Relaxed structures from a DFT study of these cases:
- the reaction O-H* + MoO2Cl2 → O-MoO2Cl* + HCl at a full inhibitor layer of (dimethylamino)trimethylsilane (bound by SiMe3(NMe2) + H* → SiC3H9* + C2H7N; 2.0 per nm²), less one molecule per cell, on β-Si3N4(0001) with 6.0 OH and 6.0 NH per nm²
- MoO2Cl2 adsorbed on a full inhibitor layer of (dimethylamino)trimethylsilane (bound by SiMe3(NMe2) + H* → SiC3H9* + C2H7N; 2.0 per nm²), less one molecule per cell, on β-Si3N4(0001) with 6.0 OH and 6.0 NH per nm²
- the reaction O-[C3H9Si]* + MoO2Cl2 → O-MoOCl2(O[C3H9Si])* at a full inhibitor layer of (dimethylamino)trimethylsilane (bound by SiMe3(NMe2) + H* → SiC3H9* + C2H7N; 2.0 per nm²), less one molecule per cell, on β-Si3N4(0001) with 6.0 OH and 6.0 NH per nm²
- the reaction O-[C3H9Si]* + MoO2Cl2 → O-MoOCl2(O[C3H9Si])* at a full inhibitor layer of (dimethylamino)trimethylsilane (bound by SiMe3(NMe2) + H* → SiC3H9* + C2H7N; 2.0 per nm²) on β-Si3N4(0001) with 6.0 OH and 6.0 NH per nm²
- the reaction O-H* + MoO2Cl2 → O-MoO2Cl* + HCl at a full inhibitor layer of (dimethylamino)trimethylsilane (bound by SiMe3(NMe2) + H* → SiC3H9* + C2H7N; 2.0 per nm²) on β-Si3N4(0001) with 6.0 OH and 6.0 NH per nm²
- MoO2Cl2 adsorbed on a full inhibitor layer of (dimethylamino)trimethylsilane (bound by SiMe3(NMe2) + H* → SiC3H9* + C2H7N; 2.0 per nm²) on β-Si3N4(0001) with 6.0 OH and 6.0 NH per nm²

They can include metastable forms and reference structures, such as a clean host or a free molecule. Learned potentials proposed many of the starting structures, and made any amorphous part.

A slab (C6Cl2H52MoN60O11Si47), relaxed in r2SCAN+rVV10 with the first 60 atoms held:
179
Lattice="13.1581 0 0 -6.5791 11.3953 0 0 0 25" pbc="T T F"
H 10.907 0.976 6
H 6.859 1.361 6
H 1.971 1.461 6
H 4.328 4.775 6
H 0.28 5.159 6
H 8.55 5.26 6
H -2.251 8.573 6
H 6.859 8.958 6
H 1.971 9.058 6
H 4.546 1.866 6.36
H -0.657 2.727 6.36
H 9.269 3.005 6.359
H -2.033 5.664 6.36
H 5.922 6.525 6.36
H 2.689 6.803 6.359
H 4.546 9.463 6.36
H -0.657 10.323 6.36
H -3.89 10.602 6.359
N 8.772 0 7.197
Si 10.487 0.212 7.197
Si 7.731 1.379 7.197
Si 1.52 2.207 7.197
N -0.203 2.392 7.197
N 4.609 2.426 7.197
N 8.752 2.779 7.197
N 2.193 3.798 7.197
Si 3.908 4.011 7.197
Si 1.152 5.177 7.197
Si 8.099 6.006 7.197
N -1.97 6.225 7.197
N 6.376 6.191 7.197
N 2.173 6.577 7.197
N -4.386 7.597 7.197
Si -2.672 7.809 7.197
Si 7.731 8.975 7.197
Si 1.52 9.804 7.197
N -0.203 9.989 7.197
N 4.609 10.023 7.197
N -4.406 10.375 7.197
N 4.386 0 8.649
N 10.985 1.02 8.649
N 1.97 1.372 8.649
N 6.783 1.406 8.649
Si 5.059 1.591 8.649
Si -1.152 2.42 8.649
Si 9.251 3.586 8.649
N -2.193 3.799 8.649
N 4.406 4.818 8.649
N 0.203 5.205 8.649
N 8.549 5.171 8.649
Si -1.52 5.389 8.649
Si 5.427 6.218 8.649
Si 2.672 7.384 8.649
N 4.386 7.597 8.649
N -2.173 8.617 8.649
N 1.97 8.969 8.649
N 6.782 9.003 8.649
Si 5.059 9.188 8.649
Si -1.152 10.017 8.649
Si -3.908 11.183 8.649
Si 10.489 0.202 10.099
Si 7.738 1.386 10.1
Si 1.503 2.209 10.094
N -0.224 2.393 10.101
N 4.623 2.417 10.106
N 8.756 2.792 10.1
N 2.189 3.797 10.109
Si 3.906 3.998 10.087
Si 1.153 5.184 10.096
Si 8.089 6.011 10.096
N -1.969 6.209 10.101
N 6.361 6.189 10.097
N 2.189 6.58 10.104
N -4.388 7.601 10.113
Si -2.668 7.799 10.101
Si 7.742 8.992 10.096
Si 1.511 9.802 10.098
N -0.216 9.985 10.1
N 4.617 10.012 10.099
N -4.387 10.389 10.098
N 2.192 11.392 10.114
N 1.972 1.386 11.534
N 4.381 4.824 11.535
N 0.2 5.193 11.537
N 8.541 5.19 11.546
N 1.982 8.97 11.548
N 6.803 9.035 11.545
N 10.978 1.003 11.553
N 6.8 1.403 11.551
Si 5.089 1.597 11.577
Si -1.169 2.406 11.567
Si 9.224 3.602 11.57
Si -1.515 5.376 11.563
Si 5.423 6.211 11.56
Si 2.681 7.386 11.567
N -2.175 8.604 11.553
Si 5.085 9.191 11.56
Si -1.159 10.005 11.564
Si -3.903 11.209 11.556
N 4.394 0.009 11.672
N 10.947 3.793 11.671
N 4.398 7.605 11.651
N -0.149 2.379 12.927
N 6.423 6.206 12.942
N -0.137 9.987 12.927
Si 10.478 0.235 13.016
Si 7.72 1.338 13.022
Si 1.533 2.203 13.002
N 4.606 2.5 12.971
N 8.702 2.736 12.956
Si 3.857 4.017 12.957
Si 1.126 5.148 13.006
Si 8.111 6.028 13.004
N -2.007 6.248 12.98
N 2.178 6.511 12.966
Si -2.68 7.832 13.018
Si 7.736 8.962 13.007
Si 1.541 9.816 12.982
N 4.588 10.051 12.979
N -4.401 10.342 12.957
N 2.175 3.794 13.111
N -4.38 7.605 13.128
N 2.203 11.383 13.119
H -2.483 5.622 13.63
H 4.111 9.407 13.61
H -3.641 10.286 13.63
H 4.317 1.888 13.729
H 9.371 2.822 13.714
H 6.034 6.752 13.707
H -0.605 2.673 13.781
H 2.048 7.148 13.753
H -0.59 10.319 13.768
H -0.57 5.797 14.183
H 6.02 9.571 14.192
H 1.828 0.463 14.279
O 10.933 1.092 14.316
O 2.058 1.404 14.327
O 4.251 4.971 14.301
O 0.188 5.204 14.337
O 8.637 5.249 14.346
H 3.674 5.762 14.25
O -2.208 8.709 14.299
O 2.072 8.925 14.274
O 6.773 8.967 14.325
O 6.812 1.251 14.377
H 8.121 4.462 14.567
H 6.462 2.103 14.686
H 2.118 9.397 15.112
O 6.336 3.793 15.357
Si 10.845 1.134 15.971
H 10.473 3.595 15.96
Si -2.244 8.708 15.962
H 8.943 2.713 16.126
Cl 4.692 7.035 16.147
H -4.607 9.445 16.107
H -0.422 10.403 16.101
Mo 5.225 4.741 16.246
H -3.357 6.503 16.164
H 0.204 8.742 16.215
H -3.506 10.837 16.16
H 2.233 11.149 16.184
H 13.06 0.109 16.324
H 0.045 1.863 16.266
H -1.598 6.34 16.313
H 3.708 10.126 16.28
C 9.996 2.728 16.426
C -0.608 9.408 16.519
C -3.65 9.805 16.495
C -0.58 1.043 16.628
C -2.456 6.966 16.575
C 3.254 11.079 16.574
O 4.002 3.739 16.789
H 10.017 2.892 17.507
H -0.573 9.5 17.607
H -3.724 9.833 17.585
H -0.573 1.076 17.72
H -2.543 6.951 17.665
H 3.187 11.074 17.665
Cl 6.458 5.098 18.123

A slab (C6H52N60O9Si47), relaxed in r2SCAN+rVV10 with the first 60 atoms held:
174
Lattice="13.1581 0 0 -6.5791 11.3953 0 0 0 25" pbc="T T F"
H 10.907 0.976 6
H 6.859 1.361 6
H 1.971 1.461 6
H 4.328 4.775 6
H 0.28 5.159 6
H 8.55 5.26 6
H -2.251 8.573 6
H 6.859 8.958 6
H 1.971 9.058 6
H 4.546 1.866 6.36
H -0.657 2.727 6.36
H 9.269 3.005 6.359
H -2.033 5.664 6.36
H 5.922 6.525 6.36
H 2.689 6.803 6.359
H 4.546 9.463 6.36
H -0.657 10.323 6.36
H -3.89 10.602 6.359
N 8.772 0 7.197
Si 10.487 0.212 7.197
Si 7.731 1.379 7.197
Si 1.52 2.207 7.197
N -0.203 2.392 7.197
N 4.609 2.426 7.197
N 8.752 2.779 7.197
N 2.193 3.798 7.197
Si 3.908 4.011 7.197
Si 1.152 5.177 7.197
Si 8.099 6.006 7.197
N -1.97 6.225 7.197
N 6.376 6.191 7.197
N 2.173 6.577 7.197
N -4.386 7.597 7.197
Si -2.672 7.809 7.197
Si 7.731 8.975 7.197
Si 1.52 9.804 7.197
N -0.203 9.989 7.197
N 4.609 10.023 7.197
N -4.406 10.375 7.197
N 4.386 0 8.649
N 10.985 1.02 8.649
N 1.97 1.372 8.649
N 6.783 1.406 8.649
Si 5.059 1.591 8.649
Si -1.152 2.42 8.649
Si 9.251 3.586 8.649
N -2.193 3.799 8.649
N 4.406 4.818 8.649
N 0.203 5.205 8.649
N 8.549 5.171 8.649
Si -1.52 5.389 8.649
Si 5.427 6.218 8.649
Si 2.672 7.384 8.649
N 4.386 7.597 8.649
N -2.173 8.617 8.649
N 1.97 8.969 8.649
N 6.782 9.003 8.649
Si 5.059 9.188 8.649
Si -1.152 10.017 8.649
Si -3.908 11.183 8.649
N 8.77 0.005 10.117
Si 10.491 0.202 10.1
Si 7.737 1.394 10.098
Si 1.507 2.208 10.096
N -0.22 2.386 10.099
N 4.618 2.412 10.102
N 8.762 2.793 10.098
N 2.192 3.797 10.116
Si 3.911 3.999 10.101
Si 1.156 5.183 10.098
Si 8.085 6.009 10.096
N -1.962 6.209 10.103
N 6.358 6.192 10.102
N 2.178 6.587 10.098
N -4.388 7.599 10.117
Si -2.669 7.796 10.101
Si 7.739 8.988 10.099
Si 1.512 9.809 10.096
N -0.217 9.985 10.101
N 4.619 10.013 10.1
N -4.394 10.388 10.097
N 1.972 1.382 11.54
N 0.209 5.183 11.54
N 8.554 5.188 11.54
N 1.994 8.993 11.543
N 6.798 9.023 11.55
N 10.981 1.003 11.556
N 6.796 1.429 11.551
Si 5.075 1.588 11.568
Si -1.156 2.403 11.567
Si 9.244 3.608 11.557
N 4.394 4.806 11.555
Si -1.502 5.378 11.566
Si 5.412 6.206 11.568
Si 2.664 7.395 11.56
N -2.179 8.597 11.557
Si 5.078 9.18 11.56
Si -1.159 9.995 11.566
Si -3.909 11.198 11.558
N 10.962 3.792 11.67
N 4.383 7.6 11.651
N -2.189 11.391 11.669
N -0.138 2.389 12.931
N 6.426 6.175 12.932
N 2.117 6.535 12.922
N -0.135 9.983 12.928
Si 10.48 0.229 13.016
Si 7.722 1.352 13.014
Si 1.545 2.212 13.006
N 4.576 2.46 12.973
N 8.745 2.737 12.963
Si 3.889 4.041 13.019
Si 1.137 5.148 13.013
Si 8.106 6.01 13.008
N -1.999 6.245 12.984
Si -2.683 7.822 13.02
Si 7.721 8.939 13.019
Si 1.544 9.815 12.988
N 4.581 10.045 12.981
N -4.405 10.321 12.957
N 8.776 0.003 13.143
N 2.193 3.795 13.164
N 8.774 7.587 13.155
H 4.107 1.836 13.63
H 9.523 2.663 13.615
H -2.483 5.616 13.626
H 4.091 9.404 13.603
H -3.633 10.249 13.616
H -0.575 2.777 13.757
H 5.942 6.353 13.803
H 2.412 6.946 13.799
H -0.592 10.311 13.769
H 1.855 0.429 14.218
H 8.41 4.225 14.206
H -0.549 5.79 14.206
H 6.004 9.573 14.167
O 10.94 1.096 14.308
O 6.776 1.349 14.349
O 2.071 1.374 14.314
H 6.046 1.984 14.255
O 4.402 4.879 14.341
O 0.186 5.165 14.344
O 8.619 5.169 14.317
O -2.211 8.709 14.298
O 2.095 8.961 14.3
O 6.756 8.976 14.336
H 3.759 4.86 15.055
H 2.118 9.5 15.099
Si 10.984 1.139 15.963
H -1.812 3.586 15.963
Si -2.241 8.687 15.958
H 9.626 3.219 16.149
H -3.31 6.452 16.126
H -4.613 9.39 16.123
H -0.45 10.411 16.133
H 8.708 0.162 16.156
H 0.292 1.27 16.156
H 0.207 8.761 16.178
H -3.534 10.794 16.177
H 6.327 10.989 16.207
H -1.552 6.331 16.3
C 10.632 2.904 16.437
C 12.668 0.609 16.538
C -0.612 9.399 16.52
C -3.659 9.759 16.51
H 3.398 10.334 16.475
C -2.428 6.935 16.554
C 3.097 11.376 16.632
H 10.719 3.047 17.517
H 12.722 0.62 17.63
H -2.53 6.91 17.643
H -0.564 9.454 17.61
H -3.728 9.78 17.601
H 9.547 0.11 17.709

A slab (C6Cl2H52MoN60O11Si47), relaxed in r2SCAN+rVV10 with the first 60 atoms held:
179
Lattice="13.1581 0 0 -6.5791 11.3953 0 0 0 25" pbc="T T F"
H 10.907 0.976 6
H 6.859 1.361 6
H 1.971 1.461 6
H 4.328 4.775 6
H 0.28 5.159 6
H 8.55 5.26 6
H -2.251 8.573 6
H 6.859 8.958 6
H 1.971 9.058 6
H 4.546 1.866 6.36
H -0.657 2.727 6.36
H 9.269 3.005 6.359
H -2.033 5.664 6.36
H 5.922 6.525 6.36
H 2.689 6.803 6.359
H 4.546 9.463 6.36
H -0.657 10.323 6.36
H -3.89 10.602 6.359
N 8.772 0 7.197
Si 10.487 0.212 7.197
Si 7.731 1.379 7.197
Si 1.52 2.207 7.197
N -0.203 2.392 7.197
N 4.609 2.426 7.197
N 8.752 2.779 7.197
N 2.193 3.798 7.197
Si 3.908 4.011 7.197
Si 1.152 5.177 7.197
Si 8.099 6.006 7.197
N -1.97 6.225 7.197
N 6.376 6.191 7.197
N 2.173 6.577 7.197
N -4.386 7.597 7.197
Si -2.672 7.809 7.197
Si 7.731 8.975 7.197
Si 1.52 9.804 7.197
N -0.203 9.989 7.197
N 4.609 10.023 7.197
N -4.406 10.375 7.197
N 4.386 0 8.649
N 10.985 1.02 8.649
N 1.97 1.372 8.649
N 6.783 1.406 8.649
Si 5.059 1.591 8.649
Si -1.152 2.42 8.649
Si 9.251 3.586 8.649
N -2.193 3.799 8.649
N 4.406 4.818 8.649
N 0.203 5.205 8.649
N 8.549 5.171 8.649
Si -1.52 5.389 8.649
Si 5.427 6.218 8.649
Si 2.672 7.384 8.649
N 4.386 7.597 8.649
N -2.173 8.617 8.649
N 1.97 8.969 8.649
N 6.782 9.003 8.649
Si 5.059 9.188 8.649
Si -1.152 10.017 8.649
Si -3.908 11.183 8.649
Si 10.491 0.203 10.099
Si 7.738 1.384 10.097
Si 1.502 2.212 10.093
N -0.222 2.398 10.1
N 4.62 2.417 10.101
N 8.756 2.791 10.101
N 2.191 3.801 10.115
Si 3.908 4 10.095
Si 1.153 5.187 10.1
Si 8.09 6.012 10.098
N -1.965 6.21 10.102
N 6.36 6.186 10.104
N 2.193 6.581 10.107
N -4.39 7.602 10.111
Si -2.67 7.796 10.098
Si 7.74 8.992 10.095
Si 1.511 9.804 10.094
N -0.216 9.98 10.095
N 4.617 10.012 10.098
N -4.396 10.392 10.096
N 2.194 11.392 10.108
N 10.984 1.008 11.549
N 1.967 1.392 11.537
N 6.793 1.381 11.538
N 0.206 5.196 11.546
N 1.982 8.976 11.545
N 6.8 9.035 11.546
Si 5.086 1.577 11.557
Si -1.168 2.413 11.566
Si 9.224 3.602 11.57
N 4.386 4.82 11.558
N 8.555 5.2 11.552
Si -1.511 5.378 11.566
Si 5.425 6.211 11.573
Si 2.681 7.394 11.568
N -2.181 8.599 11.551
Si 5.082 9.193 11.561
Si -1.168 10 11.551
Si -3.913 11.212 11.552
N -2.197 11.393 11.649
N 10.948 3.798 11.667
N 4.399 7.604 11.654
N -0.144 2.402 12.927
N 4.589 2.454 12.95
N 8.671 2.74 12.933
N -0.15 9.993 12.908
Si 10.476 0.246 13.013
Si 7.714 1.343 13.011
Si 1.536 2.218 13.002
Si 3.882 3.997 12.981
Si 1.145 5.157 13.015
Si 8.114 6.024 13.006
N 6.423 6.198 12.961
N -2.006 6.251 12.985
N 2.16 6.552 12.986
Si -2.685 7.833 13.017
Si 7.734 8.969 13.006
Si 1.526 9.84 12.965
N 4.583 10.057 12.974
N -4.405 10.35 12.957
N 2.194 3.806 13.132
N -4.387 7.612 13.127
N 2.204 11.394 13.095
H -2.475 5.626 13.64
H 4.124 9.42 13.622
H -3.64 10.29 13.625
H 4.258 1.836 13.687
H 6.031 6.739 13.728
H 1.825 7.223 13.678
H -0.604 2.707 13.775
H 9.064 3.093 13.797
H -0.599 10.321 13.753
H -0.57 5.797 14.171
H 6.022 9.573 14.199
H 1.828 0.473 14.276
O 10.951 1.075 14.318
O 2.056 1.415 14.33
O 0.197 5.22 14.341
O 8.675 5.176 14.298
O -2.209 8.711 14.298
O 1.996 8.965 14.284
O 6.78 8.976 14.331
O 6.849 1.189 14.384
O 4.374 4.767 14.374
H 3.505 7.004 14.598
H 6.29 1.902 14.716
H 8.096 5.189 15.076
H 2.031 9.459 15.11
Cl 4.216 7.437 15.612
H 11.055 3.609 15.935
Si 10.9 1.135 15.967
Mo 5.078 4.481 16.043
Si -2.24 8.739 15.959
H 8.666 0.079 16.113
O 5.398 2.823 16.07
H 9.377 3.086 16.136
H -4.599 9.494 16.088
H -0.4 10.418 16.084
H -3.488 10.876 16.143
H 0.193 1.402 16.237
O 6.585 5.253 16.196
H -3.367 6.546 16.209
H -1.61 6.368 16.322
H 0.204 8.754 16.251
H 6.308 11.097 16.289
C 10.41 2.873 16.424
H 3.391 10.278 16.406
C -0.606 9.436 16.521
C -3.641 9.846 16.481
C 12.592 0.707 16.606
C -2.455 7.005 16.599
C 3.056 11.305 16.592
H 10.487 3.037 17.502
H -0.592 9.556 17.608
H -3.722 9.879 17.571
H 9.493 0.004 17.672
H 12.62 0.729 17.698
H -2.52 7.001 17.69
Cl 3.735 4.823 17.829

A slab (C6ClH51MoN60O11Si47), relaxed in r2SCAN+rVV10 with the first 60 atoms held:
177
Lattice="13.1581 0 0 -6.5791 11.3953 0 0 0 25" pbc="T T F"
H 10.907 0.976 6
H 6.859 1.361 6
H 1.971 1.461 6
H 4.328 4.775 6
H 0.28 5.159 6
H 8.55 5.26 6
H -2.251 8.573 6
H 6.859 8.958 6
H 1.971 9.058 6
H 4.546 1.866 6.36
H -0.657 2.727 6.36
H 9.269 3.005 6.359
H -2.033 5.664 6.36
H 5.922 6.525 6.36
H 2.689 6.803 6.359
H 4.546 9.463 6.36
H -0.657 10.323 6.36
H -3.89 10.602 6.359
N 8.772 0 7.197
Si 10.487 0.212 7.197
Si 7.731 1.379 7.197
Si 1.52 2.207 7.197
N -0.203 2.392 7.197
N 4.609 2.426 7.197
N 8.752 2.779 7.197
N 2.193 3.798 7.197
Si 3.908 4.011 7.197
Si 1.152 5.177 7.197
Si 8.099 6.006 7.197
N -1.97 6.225 7.197
N 6.376 6.191 7.197
N 2.173 6.577 7.197
N -4.386 7.597 7.197
Si -2.672 7.809 7.197
Si 7.731 8.975 7.197
Si 1.52 9.804 7.197
N -0.203 9.989 7.197
N 4.609 10.023 7.197
N -4.406 10.375 7.197
N 4.386 0 8.649
N 10.985 1.02 8.649
N 1.97 1.372 8.649
N 6.783 1.406 8.649
Si 5.059 1.591 8.649
Si -1.152 2.42 8.649
Si 9.251 3.586 8.649
N -2.193 3.799 8.649
N 4.406 4.818 8.649
N 0.203 5.205 8.649
N 8.549 5.171 8.649
Si -1.52 5.389 8.649
Si 5.427 6.218 8.649
Si 2.672 7.384 8.649
N 4.386 7.597 8.649
N -2.173 8.617 8.649
N 1.97 8.969 8.649
N 6.782 9.003 8.649
Si 5.059 9.188 8.649
Si -1.152 10.017 8.649
Si -3.908 11.183 8.649
N 8.772 0 10.11
Si 10.489 0.204 10.099
Si 7.735 1.385 10.098
Si 1.503 2.209 10.096
N -0.222 2.393 10.1
N 4.62 2.413 10.104
N 8.753 2.792 10.1
N 2.192 3.797 10.118
Si 3.91 3.997 10.091
Si 1.154 5.184 10.098
Si 8.09 6.011 10.098
N -1.965 6.212 10.102
N 6.362 6.188 10.101
N 2.187 6.581 10.098
N -4.389 7.602 10.114
Si -2.669 7.799 10.1
Si 7.74 8.992 10.095
Si 1.512 9.806 10.095
N -0.217 9.981 10.1
N 4.616 10.014 10.096
N -4.392 10.391 10.099
N 1.97 1.387 11.54
N 6.791 1.379 11.544
N 4.398 4.815 11.542
N 0.205 5.19 11.54
N 8.555 5.195 11.55
N 1.994 8.98 11.536
N 6.797 9.034 11.543
N 10.978 1.008 11.55
Si 5.083 1.585 11.569
Si -1.169 2.411 11.566
Si 9.227 3.598 11.568
Si -1.51 5.379 11.565
Si 5.423 6.213 11.566
Si 2.674 7.391 11.558
N -2.184 8.604 11.553
Si 5.078 9.192 11.556
Si -1.157 9.997 11.566
Si -3.91 11.206 11.56
N 10.95 3.798 11.667
N 4.395 7.604 11.657
N -2.191 11.393 11.676
N -0.148 2.389 12.929
N 8.681 2.728 12.929
N 2.149 6.518 12.922
N -0.133 9.962 12.927
Si 10.471 0.245 13.014
Si 7.718 1.334 13.013
Si 1.532 2.209 13.006
N 4.589 2.479 12.966
Si 3.861 4.022 12.963
Si 1.133 5.156 13.011
Si 8.116 6.02 13.001
N 6.425 6.199 12.954
N -2.007 6.254 12.98
Si -2.688 7.833 13.016
Si 7.722 8.961 13.006
Si 1.548 9.803 12.98
N 4.584 10.057 12.973
N -4.416 10.344 12.966
N 2.183 3.796 13.145
N -4.392 7.609 13.131
N 2.199 11.38 13.114
H -2.46 5.626 13.644
H 4.083 9.419 13.59
H -3.646 10.271 13.626
H 4.205 1.858 13.675
H 6.046 6.769 13.703
H -0.601 2.724 13.77
H 9.068 3.084 13.794
H 2.383 6.963 13.802
H -0.579 10.308 13.766
H -0.541 5.813 14.211
H 5.991 9.567 14.154
H 1.837 0.457 14.267
O 10.95 1.071 14.32
O 2.06 1.401 14.33
O 4.347 4.874 14.332
O 0.191 5.186 14.345
O 8.674 5.167 14.293
O -2.222 8.715 14.298
O 2.103 8.943 14.288
O 6.737 8.956 14.315
O 6.841 1.225 14.389
H 6.228 1.934 14.611
H 8.103 5.209 15.075
H 2.139 9.478 15.089
H 10.884 3.625 15.906
Si 10.899 1.148 15.967
Mo 5.027 4.589 15.998
Si -2.234 8.74 15.957
H 9.249 2.99 16.143
O 6.523 5.387 16.121
H -4.607 9.445 16.112
H -0.443 10.469 16.087
H 0.172 1.566 16.231
O 5.31 2.934 16.178
H -3.31 6.522 16.204
H 0.214 8.82 16.17
H -3.525 10.849 16.158
H 2.147 11.373 16.155
H -1.55 6.383 16.331
H 6.391 11.239 16.301
C 10.3 2.853 16.415
H 3.515 10.241 16.415
C -0.605 9.467 16.495
C -3.653 9.816 16.497
C 12.614 0.832 16.608
C -2.411 7.001 16.599
C 3.134 11.249 16.612
H 10.385 3.035 17.489
Cl 3.605 5.343 17.579
H -0.557 9.547 17.584
H -3.724 9.846 17.587
H 12.641 0.867 17.7
H -2.486 6.998 17.69
H 3.008 11.333 17.695

A slab (C6H52N60O9Si47), relaxed in r2SCAN+rVV10 with the first 60 atoms held:
174
Lattice="13.1581 0 0 -6.5791 11.3953 0 0 0 25" pbc="T T F"
H 10.907 0.976 6
H 6.859 1.361 6
H 1.971 1.461 6
H 4.328 4.775 6
H 0.28 5.159 6
H 8.55 5.26 6
H -2.251 8.573 6
H 6.859 8.958 6
H 1.971 9.058 6
H 4.546 1.866 6.36
H -0.657 2.727 6.36
H 9.269 3.005 6.359
H -2.033 5.664 6.36
H 5.922 6.525 6.36
H 2.689 6.803 6.359
H 4.546 9.463 6.36
H -0.657 10.323 6.36
H -3.89 10.602 6.359
N 8.772 0 7.197
Si 10.487 0.212 7.197
Si 7.731 1.379 7.197
Si 1.52 2.207 7.197
N -0.203 2.392 7.197
N 4.609 2.426 7.197
N 8.752 2.779 7.197
N 2.193 3.798 7.197
Si 3.908 4.011 7.197
Si 1.152 5.177 7.197
Si 8.099 6.006 7.197
N -1.97 6.225 7.197
N 6.376 6.191 7.197
N 2.173 6.577 7.197
N -4.386 7.597 7.197
Si -2.672 7.809 7.197
Si 7.731 8.975 7.197
Si 1.52 9.804 7.197
N -0.203 9.989 7.197
N 4.609 10.023 7.197
N -4.406 10.375 7.197
N 4.386 0 8.649
N 10.985 1.02 8.649
N 1.97 1.372 8.649
N 6.783 1.406 8.649
Si 5.059 1.591 8.649
Si -1.152 2.42 8.649
Si 9.251 3.586 8.649
N -2.193 3.799 8.649
N 4.406 4.818 8.649
N 0.203 5.205 8.649
N 8.549 5.171 8.649
Si -1.52 5.389 8.649
Si 5.427 6.218 8.649
Si 2.672 7.384 8.649
N 4.386 7.597 8.649
N -2.173 8.617 8.649
N 1.97 8.969 8.649
N 6.782 9.003 8.649
Si 5.059 9.188 8.649
Si -1.152 10.017 8.649
Si -3.908 11.183 8.649
N 8.77 0.002 10.121
Si 10.489 0.2 10.101
Si 7.74 1.393 10.097
Si 1.512 2.207 10.092
N -0.216 2.392 10.1
N 4.621 2.412 10.102
N 8.764 2.792 10.097
N 2.195 3.797 10.118
Si 3.914 3.997 10.098
Si 1.158 5.183 10.099
Si 8.088 6.006 10.099
N -1.956 6.215 10.104
N 6.359 6.189 10.1
N 2.18 6.587 10.097
N 8.766 7.597 10.114
Si -2.673 7.799 10.099
Si 7.736 8.985 10.098
Si 1.508 9.807 10.095
N -0.218 9.987 10.098
N 4.614 10.007 10.103
N -4.398 10.386 10.093
N 1.991 1.382 11.529
N 6.799 1.423 11.547
N 8.557 5.186 11.541
N -2.208 8.621 11.544
N 1.975 8.98 11.537
N 6.792 9.024 11.548
N 10.977 1.004 11.557
Si 5.082 1.578 11.561
Si -1.162 2.407 11.56
Si 9.249 3.608 11.559
N 4.401 4.801 11.557
N 0.22 5.192 11.553
Si -1.503 5.391 11.574
Si 5.427 6.203 11.569
Si 2.662 7.398 11.556
Si 5.074 9.179 11.566
Si -1.162 9.993 11.56
Si -3.905 11.19 11.55
N -2.191 3.797 11.657
N 4.381 7.59 11.669
N -2.189 11.391 11.662
N -0.139 2.374 12.923
N 6.445 6.182 12.925
N -1.965 6.295 12.945
N -0.14 9.981 12.919
Si 10.471 0.227 13.016
Si 7.723 1.342 13.015
Si 1.541 2.192 12.991
N 4.58 2.439 12.98
N 8.745 2.725 12.953
Si 3.898 4.013 13.001
Si 1.14 5.13 13.012
Si 8.134 6.009 13.016
N 2.155 6.519 12.959
Si -2.678 7.832 13.015
Si 7.72 8.939 13.017
Si 1.537 9.806 13.001
N 4.572 10.044 12.983
N -4.412 10.331 12.96
N -4.381 7.596 13.15
N 2.202 3.773 13.153
N 2.196 11.385 13.159
H 4.092 1.808 13.615
H 9.498 2.691 13.635
H 2.933 6.446 13.612
H 4.082 9.416 13.621
H -3.627 10.228 13.601
H -0.657 2.327 13.79
H -1.938 5.758 13.803
H 5.984 6.436 13.79
H -0.6 10.272 13.772
H 1.863 0.401 14.176
H 6.018 1.976 14.2
H 1.838 8.018 14.2
H 5.997 9.563 14.179
O 10.956 1.109 14.301
O 2.029 1.355 14.314
O 6.754 1.351 14.331
H 8.349 4.243 14.262
O 4.374 4.919 14.3
O 8.596 5.177 14.345
O -2.229 8.737 14.29
O 2.057 8.961 14.308
O 6.752 8.967 14.331
O 0.201 5.163 14.366
H 0.354 4.409 14.941
H 3.95 4.659 15.123
Si 10.905 1.098 15.965
Si -2.214 8.684 15.952
H 0.138 1.815 16.057
H -3.06 6.364 16.111
H -1.287 6.406 16.11
H 0.223 9.135 16.106
H 3.666 10.123 16.115
H 8.441 1.373 16.178
H 9.263 2.939 16.186
H -0.986 3.19 16.237
H -4.653 9.101 16.182
H -0.696 10.639 16.164
H 5.419 10.288 16.342
H -3.738 10.613 16.258
C 9.329 1.903 16.531
C -0.803 2.143 16.506
C -2.185 6.902 16.487
C -0.687 9.596 16.498
C -3.738 9.562 16.563
C 4.449 10.739 16.568
H 9.294 1.929 17.623
H -0.682 2.114 17.592
H -2.183 6.818 17.577
H -0.615 9.607 17.589
H -3.781 9.545 17.655
H 4.311 10.696 17.651
